Relaxed point defects in WNb4CN4 (Amm2)

Each is one defect in a periodic cell, named by the atoms that it adds and removes. Nearby atoms may have rearranged, and its site needn't be the most stable one. Unless it was free, the lattice is the bulk crystal's, which may come from another functional.

Cu in place of one Nb atom (C11CuN44Nb43W11), relaxed in r2SCAN:
110
Lattice="2.8657 8.841 0 5.7313 -14.735 0 -8.597 -10.3145 -12.7577" pbc="T T T"
C -1.431 -20.628 -11.942
C -4.298 -17.682 -11.946
C -1.428 -17.687 -11.945
C -4.298 -14.736 -11.946
C -1.427 -14.73 -11.946
C -7.166 -11.791 -11.946
C -4.295 -11.785 -11.946
C -1.431 -11.788 -11.943
C -7.165 -8.833 -11.946
C -4.295 -8.839 -11.946
C -4.296 -5.892 -11.943
Nb -2.862 -17.678 -10.218
Nb 0.003 -17.655 -10.217
Nb 0.002 -14.76 -10.217
Nb -2.861 -14.739 -10.218
Nb -2.868 -11.787 -10.207
Nb 0.001 -11.794 -10.207
Nb -5.73 -8.843 -10.218
Nb -2.863 -8.84 -10.206
Nb -5.727 -5.885 -10.207
Nb -2.858 -5.893 -10.207
Nb -2.866 -2.941 -10.218
N -1.476 -16.209 -9.444
N -4.25 -1.471 -9.444
N -1.42 -19.146 -9.339
N -1.418 -13.273 -9.341
N 1.425 -13.268 -9.34
N -4.316 -10.312 -9.335
N -1.439 -10.316 -9.34
N -4.287 -7.363 -9.34
N -1.41 -7.367 -9.335
N -4.308 -4.407 -9.341
N -1.43 -4.419 -9.341
Nb 0.001 -19.137 -7.623
Cu 0.001 -16.206 -7.639
Nb 0.004 -13.277 -7.623
Nb 2.871 -13.253 -7.632
Nb -2.88 -10.311 -7.642
Nb 0 -10.321 -7.632
Nb -2.846 -7.369 -7.642
Nb 0.093 -7.367 -7.64
Nb -2.862 -4.427 -7.633
Nb 0.001 -4.412 -7.633
Nb -2.954 -1.471 -7.64
N -1.428 -11.784 -6.79
N 1.435 -11.787 -6.795
N -1.414 -8.835 -6.787
N -4.299 -5.896 -6.79
N -1.411 -5.901 -6.787
N -1.45 -2.937 -6.787
N -1.447 -0.004 -6.787
N 1.474 -17.761 -6.737
N 1.479 -14.65 -6.735
N 1.391 -8.923 -6.734
N 1.396 -5.812 -6.736
Nb 2.866 -14.723 -5.082
Nb 0.002 -11.795 -5.08
Nb 2.868 -11.778 -5.08
Nb 0.004 -8.85 -5.082
Nb 2.867 -8.839 -5.108
Nb 0.005 -5.883 -5.083
Nb 2.868 -5.893 -5.108
Nb -2.866 -2.956 -5.083
Nb -0.001 -2.941 -5.08
Nb 0.002 0.001 -5.083
Nb 0.005 2.943 -5.08
N 1.43 -13.263 -4.213
N 4.3 -13.26 -4.221
N 1.44 -10.311 -4.213
N 4.295 -10.308 -4.213
N 1.44 -7.367 -4.231
N 4.295 -7.366 -4.231
N -1.431 -4.419 -4.221
N 1.441 -4.424 -4.213
N -1.427 -1.471 -4.222
N 1.436 -1.473 -4.221
N 1.431 1.473 -4.222
Nb 2.868 -13.26 -2.522
Nb 2.868 -10.312 -2.525
Nb 5.733 -10.314 -2.523
Nb 2.868 -7.366 -2.534
Nb 5.734 -7.367 -2.524
Nb 0.002 -4.419 -2.523
Nb 2.868 -4.421 -2.524
Nb 0.002 -1.472 -2.525
Nb 2.868 -1.472 -2.522
Nb 0.002 1.475 -2.525
Nb 2.867 1.475 -2.524
N 4.302 -14.734 -1.672
N 4.301 -11.787 -1.671
N 4.299 -8.839 -1.673
N 1.436 -5.893 -1.673
N 4.3 -5.894 -1.674
N 1.434 -2.945 -1.671
N 4.301 -2.946 -1.67
N 1.433 0.002 -1.672
N 4.301 0.003 -1.674
N 1.434 2.948 -1.671
N 1.436 5.895 -1.671
W 5.733 -11.788 -0.002
W 5.733 -8.843 -0.004
W 2.868 -5.893 -0.004
W 5.734 -5.894 -0.008
W 2.868 -2.947 -0.003
W 5.734 -2.944 -0.003
W 0.002 0.001 0
W 2.868 0.003 -0.008
W 5.733 0.002 -0.004
W 2.868 2.951 -0.005
W 2.868 5.896 -0.002

Cu in place of one W atom (C11CuN44Nb44W10), relaxed in r2SCAN:
110
Lattice="2.8657 8.841 0 5.7313 -14.735 0 -8.597 -10.3145 -12.7577" pbc="T T T"
W -2.87 -19.165 -12.755
W -5.728 -13.269 -12.756
W -2.869 -13.254 -12.756
W -5.727 -7.358 -12.755
W -2.864 -22.118 -12.743
W -5.733 -4.405 -12.743
Cu 0 -16.209 -12.61
C -4.288 -17.677 -11.954
C -4.282 -14.742 -11.952
C -4.315 -11.781 -11.952
C -4.309 -8.846 -11.954
C -1.433 -20.629 -11.949
C -1.479 -17.775 -11.913
C -1.477 -14.643 -11.913
C -7.12 -11.88 -11.913
C -1.436 -11.774 -11.946
C -7.118 -8.748 -11.913
C -4.295 -5.908 -11.946
Nb -2.864 -17.688 -10.217
Nb 0.001 -17.693 -10.233
Nb -2.864 -14.73 -10.217
Nb -0.001 -14.724 -10.233
Nb -2.869 -11.781 -10.214
Nb -0.001 -11.794 -10.209
Nb -5.733 -8.835 -10.217
Nb -2.866 -8.841 -10.217
Nb -5.73 -5.888 -10.209
Nb -2.862 -5.901 -10.214
Nb -2.867 -2.952 -10.217
N -1.427 -16.208 -9.354
N -4.305 -1.474 -9.354
N -1.428 -19.151 -9.339
N -1.427 -13.265 -9.341
N 1.428 -13.267 -9.339
N -4.289 -10.313 -9.348
N -1.433 -10.311 -9.345
N -4.298 -7.371 -9.345
N -1.443 -7.369 -9.348
N -4.305 -4.417 -9.341
N -1.433 -4.421 -9.349
Nb 0 -16.209 -7.654
Nb 0 -19.156 -7.643
Nb 0 -13.261 -7.643
Nb 2.866 -13.264 -7.642
Nb -2.866 -10.314 -7.642
Nb 0 -10.312 -7.642
Nb -2.866 -7.368 -7.642
Nb -0.002 -7.366 -7.644
Nb -2.865 -4.422 -7.643
Nb 0 -4.419 -7.643
Nb -2.864 -1.475 -7.644
N 1.434 -17.681 -6.785
N 1.433 -14.738 -6.787
N -1.434 -11.787 -6.782
N 1.433 -11.788 -6.783
N -1.435 -8.839 -6.782
N 1.432 -8.838 -6.787
N -4.297 -5.895 -6.782
N -1.434 -5.895 -6.782
N 1.432 -5.895 -6.785
N -1.431 -2.946 -6.782
N -1.431 -0.002 -6.782
Nb 2.867 -14.737 -5.089
Nb -0.001 -11.788 -5.084
Nb 2.866 -11.788 -5.084
Nb -0.001 -8.839 -5.089
Nb 2.865 -8.841 -5.087
Nb 0 -5.891 -5.085
Nb 2.866 -5.894 -5.087
Nb -2.865 -2.95 -5.085
Nb 0 -2.943 -5.078
Nb 0 0 -5.072
Nb 0 2.943 -5.078
N 1.431 -13.262 -4.226
N 4.306 -13.256 -4.221
N 1.435 -10.314 -4.226
N 4.299 -10.316 -4.222
N 1.435 -7.366 -4.227
N 4.296 -7.369 -4.227
N -1.433 -4.421 -4.22
N 1.433 -4.419 -4.222
N -1.427 -1.481 -4.22
N 1.426 -1.479 -4.221
N 1.427 1.481 -4.22
Nb 2.863 -13.268 -2.536
Nb 2.863 -10.315 -2.527
Nb 5.73 -10.328 -2.521
Nb 2.866 -7.368 -2.527
Nb 5.728 -7.364 -2.536
Nb 0.001 -4.407 -2.521
Nb 2.868 -4.42 -2.527
Nb 2.868 -1.467 -2.536
Nb 0 -1.441 -2.496
Nb 0 1.441 -2.496
Nb 2.869 1.47 -2.536
N 4.211 -14.735 -1.768
N 1.52 0 -1.768
N 4.306 -11.795 -1.67
N 4.287 -8.841 -1.675
N 1.444 -5.894 -1.675
N 4.305 -5.894 -1.673
N 1.425 -2.94 -1.67
N 4.298 -2.947 -1.679
N 4.292 0 -1.673
N 1.428 2.941 -1.669
N 1.438 5.9 -1.669
W 2.876 -5.896 -0.008
W 5.794 -5.895 -0.014
W 2.803 0.001 -0.014
W 5.721 0.002 -0.008

Cu in place of one C atom (C10CuN44Nb44W11), relaxed in r2SCAN:
110
Lattice="2.8657 8.841 0 5.7313 -14.735 0 -8.597 -10.3145 -12.7577" pbc="T T T"
Cu -4.296 -17.681 -12.042
C -4.298 -14.706 -11.958
C -1.429 -11.814 -11.958
C -1.407 -20.661 -11.938
C -1.41 -17.681 -11.948
C -1.405 -14.71 -11.938
C -7.157 -11.781 -11.942
C -4.322 -11.811 -11.938
C -7.166 -8.845 -11.942
C -4.317 -8.839 -11.949
C -4.32 -5.859 -11.938
Nb -2.8 -17.682 -10.17
Nb 0.016 -17.68 -10.215
Nb -2.864 -14.734 -10.213
Nb 0.007 -14.734 -10.201
Nb -2.863 -11.787 -10.213
Nb 0.001 -11.789 -10.213
Nb -5.743 -8.84 -10.215
Nb -2.927 -8.839 -10.17
Nb -5.729 -5.893 -10.199
Nb -2.862 -5.89 -10.213
Nb -2.868 -2.945 -10.201
N -1.421 -19.154 -9.33
N -1.421 -16.208 -9.329
N -1.431 -13.262 -9.341
N 1.433 -13.259 -9.339
N -4.306 -10.312 -9.329
N -1.43 -10.303 -9.339
N -4.306 -7.366 -9.33
N -1.431 -7.376 -9.34
N -4.294 -4.42 -9.339
N -1.43 -4.418 -9.341
N -4.296 -1.472 -9.336
Nb 0.005 -19.155 -7.633
Nb 0.004 -16.206 -7.632
Nb 0.001 -13.261 -7.637
Nb 2.865 -13.26 -7.633
Nb -2.863 -10.317 -7.633
Nb 0.001 -10.318 -7.633
Nb -2.862 -7.362 -7.633
Nb 0.001 -7.362 -7.633
Nb -2.862 -4.418 -7.637
Nb 0.002 -4.419 -7.639
Nb -2.865 -1.473 -7.632
N 1.435 -17.68 -6.775
N 1.435 -14.734 -6.775
N -1.431 -11.788 -6.781
N 1.433 -11.787 -6.779
N -1.431 -8.84 -6.777
N 1.437 -8.839 -6.776
N -4.294 -5.892 -6.779
N -1.43 -5.892 -6.781
N 1.435 -5.892 -6.778
N -1.43 -2.947 -6.778
N -1.432 0 -6.776
Nb 2.867 -14.737 -5.076
Nb 0.001 -11.786 -5.084
Nb 2.868 -11.787 -5.083
Nb 0.003 -8.839 -5.081
Nb 2.869 -8.837 -5.076
Nb 0.004 -5.893 -5.082
Nb 2.869 -5.895 -5.076
Nb -2.864 -2.944 -5.076
Nb 0.001 -2.945 -5.082
Nb 0.001 0 -5.081
Nb 0.003 2.948 -5.084
N 1.434 -13.26 -4.226
N 4.302 -13.26 -4.228
N 1.434 -10.313 -4.228
N 4.301 -10.314 -4.226
N 1.44 -7.366 -4.217
N 4.301 -7.366 -4.206
N -1.43 -4.421 -4.227
N 1.435 -4.418 -4.227
N -1.436 -1.472 -4.217
N 1.433 -1.471 -4.226
N 1.437 1.474 -4.226
Nb 2.868 -13.255 -2.537
Nb 2.867 -10.319 -2.537
Nb 5.734 -10.322 -2.535
Nb 2.868 -7.366 -2.498
Nb 5.733 -7.367 -2.498
Nb 0.002 -4.419 -2.533
Nb 2.867 -4.41 -2.535
Nb 0.005 -1.473 -2.53
Nb 2.864 -1.47 -2.532
Nb 0.006 1.473 -2.532
Nb 2.866 1.475 -2.53
N 4.328 -14.727 -1.692
N 4.307 -11.794 -1.685
N 4.301 -8.875 -1.661
N 1.409 -5.883 -1.691
N 4.3 -5.858 -1.661
N 1.432 -2.939 -1.679
N 4.295 -2.939 -1.685
N 1.435 0.001 -1.676
N 4.274 -0.005 -1.692
N 1.438 2.942 -1.679
N 1.461 5.886 -1.691
W 5.737 -11.809 -0.007
W 5.809 -8.957 -0.023
W 2.792 -5.776 -0.023
W 5.811 -5.781 -0.024
W 2.865 -2.924 -0.007
W 5.734 -2.946 -0.009
W 5.656 -0.11 -0.024
W 0.014 -0.003 -0.004
W 2.856 0.006 -0.004
W 2.859 2.942 -0.005
W 2.876 5.901 -0.005

Cu in place of one N atom (C11CuN43Nb44W11), relaxed in r2SCAN:
110
Lattice="2.8657 8.841 0 5.7313 -14.735 0 -8.597 -10.3145 -12.7577" pbc="T T T"
W -2.865 -19.171 -12.755
W -5.73 -16.21 -12.755
W -2.881 -16.217 -12.756
W -2.86 -13.269 -12.752
W -5.731 -4.427 -12.751
W -5.732 -13.265 -12.75
W -0.076 -16.259 -12.634
W -5.651 -10.363 -12.635
C -1.429 -20.651 -11.95
C -4.296 -17.691 -11.938
C -1.467 -17.724 -11.916
C -4.302 -14.742 -11.939
C -1.458 -14.728 -11.929
C -7.163 -11.804 -11.896
C -4.26 -11.826 -11.915
C -1.42 -11.804 -11.943
C -7.162 -8.878 -11.93
C -4.267 -8.83 -11.93
C -4.304 -5.907 -11.946
Nb -2.871 -17.693 -10.202
Nb -0.001 -17.703 -10.177
Nb -2.867 -14.739 -10.207
Nb 0.002 -14.738 -10.196
Nb -2.854 -11.797 -10.203
Nb 0.005 -11.797 -10.211
Nb -5.728 -8.843 -10.195
Nb -2.862 -8.845 -10.206
Nb -5.731 -5.905 -10.212
Nb -2.866 -5.902 -10.208
Nb -2.86 -2.966 -10.178
N -1.433 -19.171 -9.34
N -1.435 -16.216 -9.336
N -1.428 -13.265 -9.343
N 1.435 -13.268 -9.345
N -4.291 -10.319 -9.335
N -1.428 -10.322 -9.343
N -4.298 -7.369 -9.345
N -1.432 -7.371 -9.344
N -4.297 -4.43 -9.337
N -1.429 -4.429 -9.339
N -4.296 -1.479 -9.327
Nb 0 -19.158 -7.639
Nb 0.003 -16.208 -7.635
Nb 0.003 -13.259 -7.643
Nb 2.867 -13.261 -7.643
Nb -2.863 -10.311 -7.643
Nb 0.002 -10.315 -7.643
Nb -2.864 -7.367 -7.648
Nb 0.003 -7.367 -7.647
Nb -2.863 -4.419 -7.642
Nb 0.004 -4.416 -7.646
Nb -2.863 -1.471 -7.635
N 1.435 -17.681 -6.784
N 1.435 -14.731 -6.785
N -1.43 -11.783 -6.785
N 1.432 -11.787 -6.786
N -1.43 -8.837 -6.792
N 1.436 -8.841 -6.788
N -4.299 -5.891 -6.793
N -1.429 -5.886 -6.796
N 1.438 -5.888 -6.793
N -1.428 -2.942 -6.786
N -1.432 0.003 -6.788
Nb 2.861 -14.73 -5.091
Nb 0 -11.78 -5.091
Nb 2.863 -11.781 -5.092
Nb 0.001 -8.83 -5.094
Nb 2.875 -8.837 -5.091
Nb 0.006 -5.869 -5.115
Nb 2.873 -5.884 -5.09
Nb -2.864 -2.937 -5.088
Nb 0.003 -2.935 -5.094
Nb 0.003 0.012 -5.094
Nb 0.001 2.971 -5.115
N 4.267 -13.247 -4.267
N 1.468 -7.354 -4.267
N 1.436 1.52 -4.277
N 1.43 -13.254 -4.228
N 1.448 -10.311 -4.236
N 4.3 -10.304 -4.232
N 4.301 -7.361 -4.229
N -1.429 -4.401 -4.233
N 1.439 -4.407 -4.229
N -1.444 -1.468 -4.236
N 1.436 -1.471 -4.234
Nb -0.067 1.549 -2.63
Nb 2.936 1.551 -2.63
Nb 2.852 -13.261 -2.527
Nb 2.878 -10.306 -2.523
Nb 5.737 -10.303 -2.528
Nb 2.881 -7.366 -2.528
Nb 5.725 -7.359 -2.522
Nb 0.004 -4.406 -2.525
Nb 2.865 -4.414 -2.521
Nb -0.045 -1.481 -2.545
Nb 2.917 -1.482 -2.545
N 4.249 -14.737 -1.67
N 4.277 -11.777 -1.664
N 4.308 -8.842 -1.671
N 1.462 -5.874 -1.665
N 4.293 -5.892 -1.67
N 4.31 -2.952 -1.665
N 1.433 -2.932 -1.672
N 4.352 0 -1.67
N 1.439 2.953 -1.704
N 1.421 5.888 -1.667
Cu 1.436 0.143 -1.589
W 5.735 -11.814 -0.011
W 5.752 -0.006 0.001
W 2.869 2.92 -0.011
